Relaxed surfaces of CuPt2O3 (Ama2)

Miller indices refer to the conventional cell with roughly a = 5.2 Å, b = 12.9 Å, c = 4.3 Å. A slab's termination, or an adsorbate's site, needn't be the most stable one. Unless it was free, the lattice is the bulk crystal's, which may come from another functional.

A (010) slab (8 Cu, 24 O and 16 Pt atoms), relaxed in r2SCAN:
48
Lattice="5.2514 0 0 0 8.5981 0 0 0 27.1545" pbc="T T F"
O 5.236 4.209 7.379
O 2.641 8.508 7.379
Pt 4.004 0.755 8.288
Pt 3.873 5.055 8.288
Cu 1.378 3.544 8.368
Cu 1.247 7.843 8.368
O 5.198 2.111 9.247
O 2.546 2.261 9.241
O 2.679 6.411 9.247
O 0.08 6.56 9.241
Pt 1.296 1.126 10.333
Pt 1.33 5.425 10.333
Pt 3.917 3.213 10.362
Pt 3.96 7.512 10.362
O 0 0.027 11.473
O 2.637 0.025 11.457
O 2.626 4.326 11.473
O 5.24 4.324 11.457
Cu 3.931 1.089 12.497
Pt 1.302 3.211 12.535
Cu 3.946 5.388 12.497
Pt 1.323 7.51 12.535
O 2.612 2.092 13.579
O 5.238 2.092 13.574
O 0.014 6.391 13.579
O 2.639 6.391 13.574
Pt 3.928 3.211 14.618
Pt 3.949 7.51 14.618
Cu 1.305 1.089 14.656
Cu 1.321 5.388 14.656
O 0.011 0.025 15.695
O 2.626 0.027 15.679
O 0 4.326 15.679
O 2.615 4.325 15.695
Pt 3.922 1.126 16.82
Pt 1.291 3.213 16.79
Pt 3.955 5.425 16.82
Pt 1.334 7.512 16.79
O 2.573 2.112 17.905
O 5.171 2.261 17.911
O 0.053 6.411 17.905
O 2.706 6.56 17.911
Cu 4.003 3.544 18.785
Cu 3.874 7.843 18.785
Pt 1.38 0.755 18.865
Pt 1.246 5.054 18.865
O 2.609 4.21 19.773
O 0.017 8.509 19.773

A (010) slab with H2O added as an adsorbate (16 Cu, 2 H, 49 O and 32 Pt atoms, net moment 1.2 μB), relaxed in r2SCAN with the first 52 atoms held:
99
Lattice="5.2514 8.5981 0 -5.2514 8.5981 0 0 0 27.1545" pbc="T T F"
O -0.016 4.209 6.129
O -2.61 8.508 6.129
O 2.641 8.508 6.129
O -0.016 12.807 6.129
Pt -1.378 5.055 7.038
Pt -1.247 9.354 7.038
Pt 4.004 9.354 7.038
Pt -1.378 13.653 7.038
Cu 1.378 3.544 7.118
Cu -4.004 7.843 7.118
Cu 1.247 7.843 7.118
Cu 1.378 12.142 7.118
O -0.053 2.111 7.997
O -2.572 6.411 7.997
O 2.679 6.411 7.997
O 0.08 6.56 7.991
O -0.053 10.71 7.997
O -2.706 10.859 7.991
O 2.546 10.859 7.991
O 0.08 15.158 7.991
Pt -1.334 3.213 9.112
Pt 1.33 5.425 9.083
Pt -1.291 7.512 9.112
Pt 3.96 7.512 9.112
Pt -3.955 9.724 9.083
Pt 1.296 9.724 9.083
Pt -1.334 11.811 9.112
Pt 1.33 14.023 9.083
O 0 0.027 10.223
O -2.626 4.326 10.223
O -0.011 4.324 10.207
O 2.626 4.326 10.223
O -2.614 8.623 10.207
O 0 8.625 10.223
O 2.637 8.623 10.207
O -0.011 12.923 10.207
Cu -1.305 5.388 11.247
Cu -1.321 9.687 11.247
Cu 3.931 9.687 11.247
Cu -1.305 13.986 11.247
Pt 1.302 3.211 11.285
Pt -3.928 7.51 11.285
Pt 1.323 7.51 11.285
Pt 1.302 11.809 11.285
O -0.014 2.092 12.324
O -2.612 6.391 12.324
O 0.014 6.391 12.329
O 2.639 6.391 12.324
O -2.639 10.69 12.329
O -0.014 10.69 12.324
O 2.612 10.69 12.329
O 0.014 14.989 12.329
Cu 1.317 13.92 13.336
Pt -1.324 3.21 13.365
Cu 1.323 5.388 13.414
Pt -1.31 7.505 13.377
Pt 3.952 7.511 13.374
Cu -3.95 9.692 13.408
Cu 1.307 9.686 13.409
Pt -1.326 11.804 13.368
O -0.011 4.337 14.435
O -2.641 8.624 14.449
O 0.007 8.625 14.447
O 2.624 8.613 14.432
O -0.001 12.924 14.416
O 2.596 12.91 14.426
O 0.002 0.054 14.464
O 2.616 4.313 14.455
Pt -1.339 5.433 15.544
Pt 1.323 7.498 15.523
Pt 1.271 11.8 15.535
Pt 1.268 3.222 15.564
Pt -3.941 7.558 15.588
Pt -1.337 9.733 15.571
Pt 3.899 9.754 15.569
Pt -1.3 14.016 15.561
O -0.16 2.358 16.632
O 0.01 6.408 16.611
O -0.089 10.867 16.643
O 2.677 6.497 16.668
O -2.579 6.557 16.673
O -2.692 10.699 16.654
O 2.542 10.709 16.657
O 0.013 15.043 16.67
Cu -1.322 3.559 17.502
Cu 3.905 7.787 17.546
Cu -1.175 12.098 17.539
Pt 1.242 5.126 17.574
Cu -1.288 7.801 17.554
Pt -3.752 9.233 17.644
Pt 1.527 9.243 17.643
Pt 1.215 13.669 17.602
O 0.147 8.416 18.539
O 2.578 12.818 18.523
O 0.048 17.052 18.549
O -2.568 12.797 18.615
H -2.951 11.952 18.979
O -3.457 10.393 19.233
H -4.076 10.077 19.903

A (010) slab with H2O added as an adsorbate (16 Cu, 2 H, 49 O and 32 Pt atoms, net moment 0.3 μB), relaxed in r2SCAN with the first 52 atoms held:
99
Lattice="5.2514 8.5981 0 -5.2514 8.5981 0 0 0 27.1545" pbc="T T F"
O -0.016 4.209 6.129
O -2.61 8.508 6.129
O 2.641 8.508 6.129
O -0.016 12.807 6.129
Pt -1.378 5.055 7.038
Pt -1.247 9.354 7.038
Pt 4.004 9.354 7.038
Pt -1.378 13.653 7.038
Cu 1.378 3.544 7.118
Cu -4.004 7.843 7.118
Cu 1.247 7.843 7.118
Cu 1.378 12.142 7.118
O -0.053 2.111 7.997
O -2.572 6.411 7.997
O 2.679 6.411 7.997
O 0.08 6.56 7.991
O -0.053 10.71 7.997
O -2.706 10.859 7.991
O 2.546 10.859 7.991
O 0.08 15.158 7.991
Pt -1.334 3.213 9.112
Pt 1.33 5.425 9.083
Pt -1.291 7.512 9.112
Pt 3.96 7.512 9.112
Pt -3.955 9.724 9.083
Pt 1.296 9.724 9.083
Pt -1.334 11.811 9.112
Pt 1.33 14.023 9.083
O 0 0.027 10.223
O -2.626 4.326 10.223
O -0.011 4.324 10.207
O 2.626 4.326 10.223
O -2.614 8.623 10.207
O 0 8.625 10.223
O 2.637 8.623 10.207
O -0.011 12.923 10.207
Cu -1.305 5.388 11.247
Cu -1.321 9.687 11.247
Cu 3.931 9.687 11.247
Cu -1.305 13.986 11.247
Pt 1.302 3.211 11.285
Pt -3.928 7.51 11.285
Pt 1.323 7.51 11.285
Pt 1.302 11.809 11.285
O -0.014 2.092 12.324
O -2.612 6.391 12.324
O 0.014 6.391 12.329
O 2.639 6.391 12.324
O -2.639 10.69 12.329
O -0.014 10.69 12.324
O 2.612 10.69 12.329
O 0.014 14.989 12.329
Pt -1.317 3.213 13.377
Cu 1.321 5.407 13.422
Pt -1.3 7.511 13.356
Pt 3.947 7.515 13.37
Cu -3.956 9.684 13.399
Cu 1.309 9.678 13.407
Pt -1.32 11.81 13.365
Cu 1.329 14.002 13.416
O 0.008 4.324 14.436
O 2.621 4.341 14.443
O -2.629 8.631 14.402
O 0.016 8.61 14.437
O 2.632 8.632 14.446
O 0.021 12.911 14.417
O 0.008 0.021 14.452
O -2.605 4.351 14.458
Pt 1.306 3.221 15.536
Pt -3.89 7.493 15.516
Pt -1.321 9.728 15.52
Pt 1.333 11.826 15.526
Pt -1.258 5.457 15.59
Pt 1.358 7.519 15.555
Pt 3.93 9.707 15.608
Pt -1.275 14.023 15.562
O -2.51 6.6 16.637
O 2.793 6.643 16.629
O -2.613 10.772 16.623
O -0.051 10.833 16.61
O 0.114 14.958 16.635
O -0.034 2.214 16.688
O 0.067 6.466 16.701
O 2.581 10.716 16.695
Cu 4.125 7.78 17.455
Cu -1.259 3.512 17.554
Pt 1.122 5.003 17.646
Cu -1.514 7.901 17.561
Pt -3.721 9.388 17.592
Cu -1.282 12.16 17.562
Pt 1.071 9.661 17.741
Pt 1.188 13.552 17.658
O 2.535 4.209 18.529
O -5.071 8.494 18.501
O -0.399 8.804 18.644
O 2.596 12.779 18.566
O 2.164 8.405 19.039
H 1.381 7.89 19.338
H 2.466 8.919 19.802

A (010) slab (16 Cu, 48 O and 32 Pt atoms, net moment 0.6 μB), relaxed in r2SCAN with the first 52 atoms held:
96
Lattice="5.2514 8.5981 0 -5.2514 8.5981 0 0 0 27.1545" pbc="T T F"
O -0.016 4.209 6.129
O -2.61 8.508 6.129
O 2.641 8.508 6.129
O -0.016 12.807 6.129
Pt -1.378 5.055 7.038
Pt -1.247 9.354 7.038
Pt 4.004 9.354 7.038
Pt -1.378 13.653 7.038
Cu 1.378 3.544 7.118
Cu -4.004 7.843 7.118
Cu 1.247 7.843 7.118
Cu 1.378 12.142 7.118
O -0.053 2.111 7.997
O -2.572 6.411 7.997
O 2.679 6.411 7.997
O 0.08 6.56 7.991
O -0.053 10.71 7.997
O -2.706 10.859 7.991
O 2.546 10.859 7.991
O 0.08 15.158 7.991
Pt -1.334 3.213 9.112
Pt 1.33 5.425 9.083
Pt -1.291 7.512 9.112
Pt 3.96 7.512 9.112
Pt -3.955 9.724 9.083
Pt 1.296 9.724 9.083
Pt -1.334 11.811 9.112
Pt 1.33 14.023 9.083
O 0 0.027 10.223
O -2.626 4.326 10.223
O -0.011 4.324 10.207
O 2.626 4.326 10.223
O -2.614 8.623 10.207
O 0 8.625 10.223
O 2.637 8.623 10.207
O -0.011 12.923 10.207
Cu -1.305 5.388 11.247
Cu -1.321 9.687 11.247
Cu 3.931 9.687 11.247
Cu -1.305 13.986 11.247
Pt 1.302 3.211 11.285
Pt -3.928 7.51 11.285
Pt 1.323 7.51 11.285
Pt 1.302 11.809 11.285
O -0.014 2.092 12.324
O -2.612 6.391 12.324
O 0.014 6.391 12.329
O 2.639 6.391 12.324
O -2.639 10.69 12.329
O -0.014 10.69 12.324
O 2.612 10.69 12.329
O 0.014 14.989 12.329
Pt -1.319 3.208 13.374
Cu 1.32 5.387 13.403
Pt -1.299 7.507 13.366
Pt 3.95 7.509 13.371
Cu -3.948 9.678 13.397
Cu 1.306 9.682 13.409
Pt -1.322 11.814 13.364
Cu 1.324 13.996 13.41
O -2.62 4.335 14.448
O 0.006 4.319 14.434
O 2.618 4.341 14.447
O -5.232 8.613 14.446
O -2.621 8.629 14.419
O 0.017 8.609 14.449
O 2.632 8.627 14.443
O 0.009 12.922 14.421
Pt 1.306 3.22 15.541
Pt -3.892 7.494 15.531
Pt -1.319 9.725 15.547
Pt 1.316 11.814 15.518
Pt -1.277 5.435 15.583
Pt 1.357 7.523 15.574
Pt 3.937 9.704 15.583
Pt -1.283 14.034 15.567
O -2.529 6.569 16.65
O -2.627 10.756 16.64
O -0.055 10.842 16.637
O 0.097 14.976 16.643
O -0.043 2.213 16.681
O 0.065 6.425 16.681
O 2.774 6.631 16.657
O 2.565 10.681 16.651
Cu 4.03 7.814 17.484
Cu -1.283 3.5 17.564
Pt 1.123 4.979 17.645
Cu -1.486 7.853 17.555
Pt -3.807 9.399 17.59
Pt 1.162 9.466 17.603
Cu -1.276 12.176 17.562
Pt 1.156 13.552 17.649
O 2.52 4.18 18.534
O -5.14 8.496 18.503
O -0.17 8.587 18.55
O 2.538 12.736 18.545

A (010) slab with NH3 added as an adsorbate (16 Cu, 3 H, 1 N, 48 O and 32 Pt atoms, net moment 1.2 μB), relaxed in r2SCAN with the first 52 atoms held:
100
Lattice="5.2514 8.5981 0 -5.2514 8.5981 0 0 0 27.1545" pbc="T T F"
O -0.016 4.209 6.129
O -2.61 8.508 6.129
O 2.641 8.508 6.129
O -0.016 12.807 6.129
Pt -1.378 5.055 7.038
Pt -1.247 9.354 7.038
Pt 4.004 9.354 7.038
Pt -1.378 13.653 7.038
Cu 1.378 3.544 7.118
Cu -4.004 7.843 7.118
Cu 1.247 7.843 7.118
Cu 1.378 12.142 7.118
O -0.053 2.111 7.997
O -2.572 6.411 7.997
O 2.679 6.411 7.997
O 0.08 6.56 7.991
O -0.053 10.71 7.997
O -2.706 10.859 7.991
O 2.546 10.859 7.991
O 0.08 15.158 7.991
Pt -1.334 3.213 9.112
Pt 1.33 5.425 9.083
Pt -1.291 7.512 9.112
Pt 3.96 7.512 9.112
Pt -3.955 9.724 9.083
Pt 1.296 9.724 9.083
Pt -1.334 11.811 9.112
Pt 1.33 14.023 9.083
O 0 0.027 10.223
O -2.626 4.326 10.223
O -0.011 4.324 10.207
O 2.626 4.326 10.223
O -2.614 8.623 10.207
O 0 8.625 10.223
O 2.637 8.623 10.207
O -0.011 12.923 10.207
Cu -1.305 5.388 11.247
Cu -1.321 9.687 11.247
Cu 3.931 9.687 11.247
Cu -1.305 13.986 11.247
Pt 1.302 3.211 11.285
Pt -3.928 7.51 11.285
Pt 1.323 7.51 11.285
Pt 1.302 11.809 11.285
O -0.014 2.092 12.324
O -2.612 6.391 12.324
O 0.014 6.391 12.329
O 2.639 6.391 12.324
O -2.639 10.69 12.329
O -0.014 10.69 12.324
O 2.612 10.69 12.329
O 0.014 14.989 12.329
Cu 1.319 13.917 13.332
Pt -1.324 3.211 13.367
Cu 1.322 5.391 13.42
Pt -1.31 7.503 13.379
Pt 3.952 7.511 13.373
Cu -3.949 9.688 13.402
Cu 1.304 9.688 13.41
Pt -1.327 11.804 13.366
O -0.012 4.337 14.445
O -2.638 8.627 14.45
O 0.002 8.624 14.447
O 2.618 8.613 14.427
O -0.002 12.924 14.408
O 2.597 12.913 14.426
O 0.004 0.057 14.465
O 2.614 4.308 14.456
Pt 1.319 7.497 15.521
Pt 1.265 11.794 15.524
Pt -1.296 14.032 15.543
Pt 1.26 3.221 15.576
Pt -1.331 5.426 15.56
Pt -3.937 7.567 15.591
Pt -1.34 9.736 15.574
Pt 3.891 9.751 15.567
O -0.185 2.372 16.641
O 0.048 6.369 16.632
O 2.692 6.535 16.641
O 2.522 10.691 16.648
O -0.098 10.877 16.642
O -2.575 6.556 16.683
O -2.704 10.68 16.655
O -0.001 15.073 16.657
Cu -1.423 3.556 17.47
Cu -1.26 7.771 17.526
Pt 1.385 5.094 17.587
Cu 3.875 7.824 17.552
Cu -1.128 12.163 17.552
Pt 1.134 13.677 17.599
Pt -3.77 9.223 17.653
Pt 1.503 9.251 17.661
O 2.489 12.802 18.514
O 0.104 8.449 18.561
O -2.485 12.81 18.575
O 0.017 17.05 18.581
H -3.133 11.288 19.134
N -3.446 10.315 19.364
H 0.935 1.714 19.888
H -2.732 9.859 19.924
